Computed properties of Cs5NaSe3 (P-62m)

This crystal was derived from Rb5NaSe3 (P-62m; itself a randomly generated crystal) by replacing Rb by Cs.

Method
Structure relaxed by PBE in the program VASP. Also run on that structure: the hybrid HSE06 (VASP) and r2SCAN (VASP). Relaxed separately: the machine-learned potential PET-MAD-S 1.6.

Computing times, on virtual CPUs of a shared server
Method | k-points | One run
PBE (VASP) | 3×3×5 | 2 min on 1 CPU
r2SCAN (VASP) | 3×3×5 | 6.5 min on 1 CPU
HSE06 (VASP) | 2×2×3 | 5.2 min on 2 CPUs
PET-MAD-S 1.6 | n/a | under 1 s on 1 CPU
One run is the wall time to compute the 9-atom cell from scratch, at fixed geometry with those k-points, plus any analysis of its bands, orbitals and charges, which differs between methods.

A machine-learned potential finds that this structure, once disturbed, distorts and gains at least 82 meV per atom.

Structure
data_Cs5NaSe3
_symmetry_space_group_name_H-M 'P-62m'
_symmetry_Int_Tables_number 189
_cell_length_a 9.726
_cell_length_b 9.726
_cell_length_c 5.288
_cell_angle_alpha 90
_cell_angle_beta 90
_cell_angle_gamma 120
loop_
_atom_site_label
_atom_site_fract_x
_atom_site_fract_y
_atom_site_fract_z
Na1 0 0 0
Se1 0 0.712 0
Cs1 0 0.2814 0.5
Cs2 0.3333 0.6667 0

Properties
Property | Method and value
Band gap (eV) | PBE gives 1.17, HSE06 gives 1.95, r2SCAN gives 1.55
Formation energy (eV/atom) | PBE gives −0.960, PET-MAD-S 1.6 gives −1.157
Volume per atom (Å³) | PBE gives 48.13, PET-MAD-S 1.6 gives 45.32
Harmonic-mean electron mass (m_e) | PBE gives 0.308

In PBE the gap is direct; the valence edge is mainly Se p; the conduction edge is mainly Cs s and Se s.

Stability
At 0 K, PET-MAD-S 1.6 finds it unstable against strain.